Relaxed structures from a DFT study of cyclo[CCH2CH2CHCHCH2CH2CH] adsorbed on Ir(111) precovered with 3.9 C per nm²

They can include metastable forms and reference structures, such as a clean host or a free molecule. Learned potentials proposed many of the starting structures, and made any amorphous part.

A slab (C12H11Ir96), relaxed in rev-vdW-DF2 with the first 64 atoms held:
119
Lattice="10.9144 0 0 -5.4572 9.4522 0 0 0 30" pbc="T T F"
Ir 1.364 0.788 6
Ir 4.093 0.788 6
Ir 6.822 0.788 6
Ir 9.55 0.788 6
Ir 0 3.151 6
Ir 2.729 3.151 6
Ir 5.457 3.151 6
Ir 8.186 3.151 6
Ir -1.364 5.514 6
Ir 1.364 5.514 6
Ir 4.093 5.514 6
Ir 6.822 5.514 6
Ir -2.729 7.877 6
Ir 0 7.877 6
Ir 2.729 7.877 6
Ir 5.457 7.877 6
Ir 0 0 8.228
Ir 2.729 0 8.228
Ir 5.457 0 8.228
Ir 8.186 0 8.228
Ir -1.364 2.363 8.228
Ir 1.364 2.363 8.228
Ir 4.093 2.363 8.228
Ir 6.822 2.363 8.228
Ir -2.729 4.726 8.228
Ir 0 4.726 8.228
Ir 2.729 4.726 8.228
Ir 5.457 4.726 8.228
Ir -4.093 7.089 8.228
Ir -1.364 7.089 8.228
Ir 1.364 7.089 8.228
Ir 4.093 7.089 8.228
Ir 0 1.575 10.456
Ir 2.729 1.575 10.456
Ir 5.457 1.575 10.456
Ir 8.186 1.575 10.456
Ir -1.364 3.938 10.456
Ir 1.364 3.938 10.456
Ir 4.093 3.938 10.456
Ir 6.822 3.938 10.456
Ir -2.729 6.301 10.456
Ir 0 6.301 10.456
Ir 2.729 6.301 10.456
Ir 5.457 6.301 10.456
Ir -4.093 8.665 10.456
Ir -1.364 8.665 10.456
Ir 1.364 8.665 10.456
Ir 4.093 8.665 10.456
Ir 1.364 0.788 12.684
Ir 4.093 0.788 12.684
Ir 6.822 0.788 12.684
Ir 9.55 0.788 12.684
Ir 0 3.151 12.684
Ir 2.729 3.151 12.684
Ir 5.457 3.151 12.684
Ir 8.186 3.151 12.684
Ir -1.364 5.514 12.684
Ir 1.364 5.514 12.684
Ir 4.093 5.514 12.684
Ir 6.822 5.514 12.684
Ir -2.729 7.877 12.684
Ir 0 7.877 12.684
Ir 2.729 7.877 12.684
Ir 5.457 7.877 12.684
Ir 5.468 0.008 14.907
Ir 9.539 2.344 14.908
Ir 1.365 2.355 14.911
Ir 4.113 2.365 14.884
Ir 6.813 2.367 14.907
Ir -2.719 4.731 14.913
Ir -0.004 4.729 14.863
Ir 2.75 4.73 14.921
Ir 5.448 4.709 14.918
Ir -1.359 7.076 14.872
Ir 1.36 7.083 14.924
Ir 4.099 7.087 14.878
Ir 6.812 7.088 14.909
Ir -2.719 9.442 14.896
Ir 2.735 9.446 14.91
Ir 5.446 9.441 14.87
Ir 2.777 1.573 17.046
Ir 0.006 1.618 17.126
Ir -1.39 3.879 17.115
Ir 1.45 3.878 17.131
Ir 5.498 6.23 17.141
Ir 2.696 6.258 17.131
Ir -4.044 8.664 17.13
Ir -1.346 8.734 17.133
Ir 1.364 8.668 17.056
Ir 8.116 1.567 17.16
Ir 4.114 3.872 17.221
Ir 6.86 3.974 17.162
Ir -2.788 6.293 17.161
Ir 0.022 6.314 17.251
Ir 4.042 8.686 17.257
Ir 5.462 1.571 17.433
C 0.105 0.067 18.246
C 0.033 4.57 18.227
C 4.091 6.959 18.242
C -1.47 7.183 18.262
C 7.03 1.917 18.876
H 3.479 1.329 19.245
C 7.196 3.37 19.173
C 4.453 1.869 19.323
C 4.146 3.344 19.337
H 8.273 3.541 19.367
H 3.076 3.503 19.547
H 1.453 9.386 19.717
C 6.757 0.981 20.029
H 4.701 5.297 19.984
C 4.944 4.256 20.243
C 6.466 4.076 20.306
C 5.277 1.194 20.441
H 6.937 5.066 20.415
H 4.824 0.215 20.66
H 7.454 1.186 20.862
H 6.733 3.522 21.228
H 4.54 4.114 21.266
H 5.202 1.796 21.362

A slab (C12H11Ir96), relaxed in rev-vdW-DF2 with the first 64 atoms held:
119
Lattice="10.9144 0 0 -5.4572 9.4522 0 0 0 30" pbc="T T F"
Ir 1.364 0.788 6
Ir 4.093 0.788 6
Ir 6.822 0.788 6
Ir 9.55 0.788 6
Ir 0 3.151 6
Ir 2.729 3.151 6
Ir 5.457 3.151 6
Ir 8.186 3.151 6
Ir -1.364 5.514 6
Ir 1.364 5.514 6
Ir 4.093 5.514 6
Ir 6.822 5.514 6
Ir -2.729 7.877 6
Ir 0 7.877 6
Ir 2.729 7.877 6
Ir 5.457 7.877 6
Ir 0 0 8.228
Ir 2.729 0 8.228
Ir 5.457 0 8.228
Ir 8.186 0 8.228
Ir -1.364 2.363 8.228
Ir 1.364 2.363 8.228
Ir 4.093 2.363 8.228
Ir 6.822 2.363 8.228
Ir -2.729 4.726 8.228
Ir 0 4.726 8.228
Ir 2.729 4.726 8.228
Ir 5.457 4.726 8.228
Ir -4.093 7.089 8.228
Ir -1.364 7.089 8.228
Ir 1.364 7.089 8.228
Ir 4.093 7.089 8.228
Ir 0 1.575 10.456
Ir 2.729 1.575 10.456
Ir 5.457 1.575 10.456
Ir 8.186 1.575 10.456
Ir -1.364 3.938 10.456
Ir 1.364 3.938 10.456
Ir 4.093 3.938 10.456
Ir 6.822 3.938 10.456
Ir -2.729 6.301 10.456
Ir 0 6.301 10.456
Ir 2.729 6.301 10.456
Ir 5.457 6.301 10.456
Ir -4.093 8.665 10.456
Ir -1.364 8.665 10.456
Ir 1.364 8.665 10.456
Ir 4.093 8.665 10.456
Ir 1.364 0.788 12.684
Ir 4.093 0.788 12.684
Ir 6.822 0.788 12.684
Ir 9.55 0.788 12.684
Ir 0 3.151 12.684
Ir 2.729 3.151 12.684
Ir 5.457 3.151 12.684
Ir 8.186 3.151 12.684
Ir -1.364 5.514 12.684
Ir 1.364 5.514 12.684
Ir 4.093 5.514 12.684
Ir 6.822 5.514 12.684
Ir -2.729 7.877 12.684
Ir 0 7.877 12.684
Ir 2.729 7.877 12.684
Ir 5.457 7.877 12.684
Ir -0.001 0.002 14.872
Ir 8.201 0.018 14.917
Ir 1.361 2.354 14.926
Ir 4.104 2.368 14.9
Ir 6.83 2.362 14.871
Ir 9.555 2.352 14.875
Ir -2.714 4.705 14.927
Ir 0.006 4.72 14.905
Ir 2.729 4.725 14.9
Ir 5.45 4.713 14.887
Ir -4.09 7.084 14.913
Ir -1.362 7.08 14.859
Ir 1.36 7.081 14.895
Ir 4.102 7.081 14.911
Ir -2.731 9.447 14.891
Ir 0.017 9.434 14.921
Ir 2.767 1.549 17.064
Ir 5.386 1.531 17.147
Ir -1.319 3.976 17.134
Ir 6.773 3.989 17.142
Ir 0.062 6.269 17.136
Ir 5.459 6.253 17.077
Ir -4.042 8.615 17.137
Ir 1.406 8.638 17.07
Ir 8.172 1.546 17.243
Ir 0.075 1.566 17.235
Ir 1.423 3.944 17.164
Ir 4.043 3.95 17.217
Ir -2.776 6.254 17.171
Ir 2.713 6.327 17.192
Ir 4.05 8.598 17.151
Ir -1.363 8.703 17.16
C 6.678 2.408 18.249
C -1.34 7.062 18.215
C -1.323 2.47 18.285
C 5.475 9.277 18.258
C 2.708 4.174 18.831
H 5.418 6.216 19.12
C 2.614 5.619 19.209
H 2.853 2.107 19.469
H 1.582 5.849 19.533
C 2.588 3.098 19.896
H 3.424 7.388 20.076
H 1.524 3.024 20.19
C 5.036 5.991 20.181
C 3.551 6.302 20.217
H 6.63 4.544 20.39
C 5.545 4.637 20.521
H 5.592 6.754 20.756
C 4.896 3.531 20.924
H 5.513 2.637 21.066
C 3.428 3.345 21.172
H 3.168 6.097 21.233
H 3.001 4.202 21.712
H 3.281 2.471 21.825

A slab (C12H11Ir96), relaxed in rev-vdW-DF2 with the first 64 atoms held:
119
Lattice="10.9144 0 0 -5.4572 9.4522 0 0 0 30" pbc="T T F"
Ir 1.364 0.788 6
Ir 4.093 0.788 6
Ir 6.822 0.788 6
Ir 9.55 0.788 6
Ir 0 3.151 6
Ir 2.729 3.151 6
Ir 5.457 3.151 6
Ir 8.186 3.151 6
Ir -1.364 5.514 6
Ir 1.364 5.514 6
Ir 4.093 5.514 6
Ir 6.822 5.514 6
Ir -2.729 7.877 6
Ir 0 7.877 6
Ir 2.729 7.877 6
Ir 5.457 7.877 6
Ir 0 0 8.228
Ir 2.729 0 8.228
Ir 5.457 0 8.228
Ir 8.186 0 8.228
Ir -1.364 2.363 8.228
Ir 1.364 2.363 8.228
Ir 4.093 2.363 8.228
Ir 6.822 2.363 8.228
Ir -2.729 4.726 8.228
Ir 0 4.726 8.228
Ir 2.729 4.726 8.228
Ir 5.457 4.726 8.228
Ir -4.093 7.089 8.228
Ir -1.364 7.089 8.228
Ir 1.364 7.089 8.228
Ir 4.093 7.089 8.228
Ir 0 1.575 10.456
Ir 2.729 1.575 10.456
Ir 5.457 1.575 10.456
Ir 8.186 1.575 10.456
Ir -1.364 3.938 10.456
Ir 1.364 3.938 10.456
Ir 4.093 3.938 10.456
Ir 6.822 3.938 10.456
Ir -2.729 6.301 10.456
Ir 0 6.301 10.456
Ir 2.729 6.301 10.456
Ir 5.457 6.301 10.456
Ir -4.093 8.665 10.456
Ir -1.364 8.665 10.456
Ir 1.364 8.665 10.456
Ir 4.093 8.665 10.456
Ir 1.364 0.788 12.684
Ir 4.093 0.788 12.684
Ir 6.822 0.788 12.684
Ir 9.55 0.788 12.684
Ir 0 3.151 12.684
Ir 2.729 3.151 12.684
Ir 5.457 3.151 12.684
Ir 8.186 3.151 12.684
Ir -1.364 5.514 12.684
Ir 1.364 5.514 12.684
Ir 4.093 5.514 12.684
Ir 6.822 5.514 12.684
Ir -2.729 7.877 12.684
Ir 0 7.877 12.684
Ir 2.729 7.877 12.684
Ir 5.457 7.877 12.684
Ir 5.465 -0.001 14.922
Ir 8.184 0.002 14.904
Ir 1.366 2.35 14.909
Ir 9.54 2.342 14.911
Ir 4.112 2.365 14.888
Ir 6.808 2.361 14.906
Ir -2.715 4.727 14.908
Ir 0 4.735 14.88
Ir 2.727 4.726 14.918
Ir 5.45 4.7 14.896
Ir -1.347 7.081 14.886
Ir 1.36 7.08 14.888
Ir 4.1 7.086 14.909
Ir 6.821 7.085 14.896
Ir -2.72 9.448 14.898
Ir 5.454 9.45 14.862
Ir -0.004 1.599 17.136
Ir 2.781 1.581 17.057
Ir -1.396 3.868 17.11
Ir 1.442 3.855 17.13
Ir 5.467 6.24 17.072
Ir -2.804 6.291 17.149
Ir 2.845 6.258 17.149
Ir -4.057 8.638 17.13
Ir 4.066 8.634 17.138
Ir -1.371 8.748 17.136
Ir 1.39 8.732 17.128
Ir 8.112 1.587 17.18
Ir 4.109 3.92 17.224
Ir 6.851 3.989 17.151
Ir 0.009 6.293 17.313
Ir 5.455 1.599 17.459
C 1.579 7.187 18.246
C 5.464 9.438 18.21
C 0.023 4.483 18.253
C -1.546 7.209 18.269
C 7.029 1.973 18.898
C 7.201 3.43 19.168
H 3.471 1.418 19.262
C 4.451 1.951 19.34
C 4.142 3.429 19.334
H 8.278 3.598 19.363
H 3.076 3.584 19.568
H 6.945 0.034 19.85
H 4.768 5.41 19.814
C 6.756 1.088 20.093
C 4.959 4.387 20.18
C 6.469 4.152 20.29
H 6.968 5.124 20.425
C 5.261 1.282 20.47
H 4.817 0.295 20.668
H 7.426 1.369 20.925
H 6.685 3.579 21.213
H 4.535 4.369 21.204
H 5.153 1.877 21.393

A slab (C12H11Ir96), relaxed in rev-vdW-DF2 with the first 64 atoms held:
119
Lattice="10.9144 0 0 -5.4572 9.4522 0 0 0 30" pbc="T T F"
Ir 1.364 0.788 6
Ir 4.093 0.788 6
Ir 6.822 0.788 6
Ir 9.55 0.788 6
Ir 0 3.151 6
Ir 2.729 3.151 6
Ir 5.457 3.151 6
Ir 8.186 3.151 6
Ir -1.364 5.514 6
Ir 1.364 5.514 6
Ir 4.093 5.514 6
Ir 6.822 5.514 6
Ir -2.729 7.877 6
Ir 0 7.877 6
Ir 2.729 7.877 6
Ir 5.457 7.877 6
Ir 0 0 8.228
Ir 2.729 0 8.228
Ir 5.457 0 8.228
Ir 8.186 0 8.228
Ir -1.364 2.363 8.228
Ir 1.364 2.363 8.228
Ir 4.093 2.363 8.228
Ir 6.822 2.363 8.228
Ir -2.729 4.726 8.228
Ir 0 4.726 8.228
Ir 2.729 4.726 8.228
Ir 5.457 4.726 8.228
Ir -4.093 7.089 8.228
Ir -1.364 7.089 8.228
Ir 1.364 7.089 8.228
Ir 4.093 7.089 8.228
Ir 0 1.575 10.456
Ir 2.729 1.575 10.456
Ir 5.457 1.575 10.456
Ir 8.186 1.575 10.456
Ir -1.364 3.938 10.456
Ir 1.364 3.938 10.456
Ir 4.093 3.938 10.456
Ir 6.822 3.938 10.456
Ir -2.729 6.301 10.456
Ir 0 6.301 10.456
Ir 2.729 6.301 10.456
Ir 5.457 6.301 10.456
Ir -4.093 8.665 10.456
Ir -1.364 8.665 10.456
Ir 1.364 8.665 10.456
Ir 4.093 8.665 10.456
Ir 1.364 0.788 12.684
Ir 4.093 0.788 12.684
Ir 6.822 0.788 12.684
Ir 9.55 0.788 12.684
Ir 0 3.151 12.684
Ir 2.729 3.151 12.684
Ir 5.457 3.151 12.684
Ir 8.186 3.151 12.684
Ir -1.364 5.514 12.684
Ir 1.364 5.514 12.684
Ir 4.093 5.514 12.684
Ir 6.822 5.514 12.684
Ir -2.729 7.877 12.684
Ir 0 7.877 12.684
Ir 2.729 7.877 12.684
Ir 5.457 7.877 12.684
Ir 5.453 0.006 14.87
Ir 8.19 -0.001 14.892
Ir 1.352 2.349 14.907
Ir -1.352 2.364 14.926
Ir 4.101 2.352 14.863
Ir 6.827 2.356 14.933
Ir -2.72 4.725 14.876
Ir -0.011 4.712 14.863
Ir 2.732 4.712 14.904
Ir 5.479 4.727 14.926
Ir -1.367 7.074 14.913
Ir 1.36 7.086 14.893
Ir 4.11 7.1 14.889
Ir 6.811 7.092 14.925
Ir -5.448 9.437 14.917
Ir -2.717 9.45 14.91
Ir 2.753 6.298 17.04
Ir 8.23 1.54 17.066
Ir 2.696 1.579 17.109
Ir 1.418 3.91 17.122
Ir 6.792 3.92 17.133
Ir 0.037 6.322 17.134
Ir 1.447 8.616 17.125
Ir -0.004 1.511 17.178
Ir 5.503 1.575 17.25
Ir -1.358 3.871 17.247
Ir 4.102 4.028 17.151
Ir -2.755 6.369 17.15
Ir 5.428 6.35 17.2
Ir -1.386 8.599 17.157
Ir 4.058 8.646 17.226
Ir -4.054 8.688 17.284
C 4.008 2.439 18.239
C 8.087 4.783 18.245
C 0.126 4.758 18.255
C 0.041 9.292 18.25
C -4.35 9.197 19.095
C 0.328 0.985 19.23
C 5.065 6.785 19.307
H 3.033 7.356 19.263
C 4.013 7.876 19.256
H 0.988 1.799 19.587
H 4.594 5.824 19.572
H 9.232 1.558 19.703
H 7 6.182 20.017
C 10.001 0.894 20.135
C 6.259 6.964 20.234
H -2.866 8.209 20.206
C -3.958 8.359 20.255
C 3.937 8.945 20.36
H 2.871 9.097 20.592
H -0.67 1.33 21.121
H -4.183 8.889 21.196
H 5.9 6.77 21.262
H 4.383 8.503 21.27

A slab (C12H11Ir96), relaxed in rev-vdW-DF2 with the first 64 atoms held:
119
Lattice="10.9144 0 0 -5.4572 9.4522 0 0 0 30" pbc="T T F"
Ir 1.364 0.788 6
Ir 4.093 0.788 6
Ir 6.822 0.788 6
Ir 9.55 0.788 6
Ir 0 3.151 6
Ir 2.729 3.151 6
Ir 5.457 3.151 6
Ir 8.186 3.151 6
Ir -1.364 5.514 6
Ir 1.364 5.514 6
Ir 4.093 5.514 6
Ir 6.822 5.514 6
Ir -2.729 7.877 6
Ir 0 7.877 6
Ir 2.729 7.877 6
Ir 5.457 7.877 6
Ir 0 0 8.228
Ir 2.729 0 8.228
Ir 5.457 0 8.228
Ir 8.186 0 8.228
Ir -1.364 2.363 8.228
Ir 1.364 2.363 8.228
Ir 4.093 2.363 8.228
Ir 6.822 2.363 8.228
Ir -2.729 4.726 8.228
Ir 0 4.726 8.228
Ir 2.729 4.726 8.228
Ir 5.457 4.726 8.228
Ir -4.093 7.089 8.228
Ir -1.364 7.089 8.228
Ir 1.364 7.089 8.228
Ir 4.093 7.089 8.228
Ir 0 1.575 10.456
Ir 2.729 1.575 10.456
Ir 5.457 1.575 10.456
Ir 8.186 1.575 10.456
Ir -1.364 3.938 10.456
Ir 1.364 3.938 10.456
Ir 4.093 3.938 10.456
Ir 6.822 3.938 10.456
Ir -2.729 6.301 10.456
Ir 0 6.301 10.456
Ir 2.729 6.301 10.456
Ir 5.457 6.301 10.456
Ir -4.093 8.665 10.456
Ir -1.364 8.665 10.456
Ir 1.364 8.665 10.456
Ir 4.093 8.665 10.456
Ir 1.364 0.788 12.684
Ir 4.093 0.788 12.684
Ir 6.822 0.788 12.684
Ir 9.55 0.788 12.684
Ir 0 3.151 12.684
Ir 2.729 3.151 12.684
Ir 5.457 3.151 12.684
Ir 8.186 3.151 12.684
Ir -1.364 5.514 12.684
Ir 1.364 5.514 12.684
Ir 4.093 5.514 12.684
Ir 6.822 5.514 12.684
Ir -2.729 7.877 12.684
Ir 0 7.877 12.684
Ir 2.729 7.877 12.684
Ir 5.457 7.877 12.684
Ir 5.455 0 14.883
Ir 10.908 0 14.891
Ir -1.355 2.361 14.884
Ir 1.373 2.373 14.869
Ir 4.078 2.366 14.914
Ir 6.817 2.358 14.938
Ir -2.727 4.731 14.88
Ir 0.018 4.731 14.914
Ir 2.728 4.724 14.873
Ir 5.454 4.736 14.902
Ir -1.357 7.084 14.92
Ir 1.351 7.095 14.949
Ir 4.082 7.075 14.912
Ir 6.827 7.071 14.888
Ir -2.721 9.44 14.912
Ir 2.714 9.442 14.865
Ir -1.347 3.92 17.037
Ir -4.104 8.643 17.03
Ir -0.026 1.538 17.125
Ir 2.761 1.518 17.132
Ir 5.438 1.626 17.149
Ir 8.229 1.64 17.15
Ir 4.172 3.942 17.138
Ir 6.856 3.912 17.115
Ir 2.754 6.348 17.14
Ir 4.183 8.608 17.142
Ir 1.351 3.956 17.246
Ir -0.03 6.258 17.16
Ir 5.515 6.35 17.21
Ir 1.378 8.644 17.244
Ir -2.735 6.236 17.304
Ir -1.443 8.585 17.257
C 8.349 0.059 18.24
C 1.371 2.23 18.25
C 5.413 0.09 18.275
C 2.86 4.795 18.259
H 6.831 4.204 18.902
C -1.905 7.35 18.869
C 7.356 5.274 19.044
C -0.724 6.504 19.197
C 6.203 6.215 19.255
H -0.664 4.333 19.411
H 6.044 8.365 19.509
H 0.084 7.065 19.699
H 5.337 5.748 19.758
C -1.078 5.206 19.954
C -4.306 7.527 19.956
C -2.79 7.882 19.996
H -2.701 8.98 20.016
C -2.579 4.956 20.199
H 8.22 3.893 20.468
H -0.556 5.197 20.928
H -2.354 7.53 20.946
H 6.253 7.484 21.001
H -2.923 5.526 21.076

A slab (C4Ir96), relaxed in rev-vdW-DF2 with the first 64 atoms held:
100
Lattice="10.9144 0 0 -5.4572 9.4522 0 0 0 30" pbc="T T F"
Ir 1.364 0.788 6
Ir 4.093 0.788 6
Ir 6.822 0.788 6
Ir 9.55 0.788 6
Ir 0 3.151 6
Ir 2.729 3.151 6
Ir 5.457 3.151 6
Ir 8.186 3.151 6
Ir -1.364 5.514 6
Ir 1.364 5.514 6
Ir 4.093 5.514 6
Ir 6.822 5.514 6
Ir -2.729 7.877 6
Ir 0 7.877 6
Ir 2.729 7.877 6
Ir 5.457 7.877 6
Ir 0 0 8.228
Ir 2.729 0 8.228
Ir 5.457 0 8.228
Ir 8.186 0 8.228
Ir -1.364 2.363 8.228
Ir 1.364 2.363 8.228
Ir 4.093 2.363 8.228
Ir 6.822 2.363 8.228
Ir -2.729 4.726 8.228
Ir 0 4.726 8.228
Ir 2.729 4.726 8.228
Ir 5.457 4.726 8.228
Ir -4.093 7.089 8.228
Ir -1.364 7.089 8.228
Ir 1.364 7.089 8.228
Ir 4.093 7.089 8.228
Ir 0 1.575 10.456
Ir 2.729 1.575 10.456
Ir 5.457 1.575 10.456
Ir 8.186 1.575 10.456
Ir -1.364 3.938 10.456
Ir 1.364 3.938 10.456
Ir 4.093 3.938 10.456
Ir 6.822 3.938 10.456
Ir -2.729 6.301 10.456
Ir 0 6.301 10.456
Ir 2.729 6.301 10.456
Ir 5.457 6.301 10.456
Ir -4.093 8.665 10.456
Ir -1.364 8.665 10.456
Ir 1.364 8.665 10.456
Ir 4.093 8.665 10.456
Ir 1.364 0.788 12.684
Ir 4.093 0.788 12.684
Ir 6.822 0.788 12.684
Ir 9.55 0.788 12.684
Ir 0 3.151 12.684
Ir 2.729 3.151 12.684
Ir 5.457 3.151 12.684
Ir 8.186 3.151 12.684
Ir -1.364 5.514 12.684
Ir 1.364 5.514 12.684
Ir 4.093 5.514 12.684
Ir 6.822 5.514 12.684
Ir -2.729 7.877 12.684
Ir 0 7.877 12.684
Ir 2.729 7.877 12.684
Ir 5.457 7.877 12.684
Ir -1.352 2.36 14.904
Ir 1.363 2.357 14.913
Ir 4.096 2.361 14.874
Ir 6.829 2.37 14.888
Ir -2.701 4.742 14.914
Ir 0.004 4.733 14.876
Ir 2.733 4.739 14.906
Ir 5.462 4.738 14.896
Ir -4.099 7.099 14.917
Ir -1.361 7.079 14.878
Ir 1.358 7.082 14.933
Ir 4.1 7.097 14.879
Ir -2.73 9.441 14.904
Ir 0.002 9.431 14.894
Ir 2.747 9.441 14.916
Ir 5.452 9.442 14.877
Ir 0.019 1.627 17.131
Ir 2.807 1.597 17.079
Ir 5.479 1.572 17.08
Ir 8.136 1.589 17.074
Ir 4.131 3.872 17.072
Ir 6.829 3.921 17.104
Ir 2.7 6.254 17.136
Ir -4.037 8.667 17.133
Ir 1.366 8.702 17.072
Ir -1.424 3.87 17.161
Ir 1.468 3.88 17.155
Ir 5.502 6.213 17.16
Ir -2.791 6.279 17.161
Ir -1.35 8.751 17.158
Ir 0.023 6.306 17.25
Ir 4.045 8.685 17.264
C 0.108 0.071 18.239
C 0.026 4.564 18.225
C 4.089 6.95 18.246
C -1.465 7.171 18.248
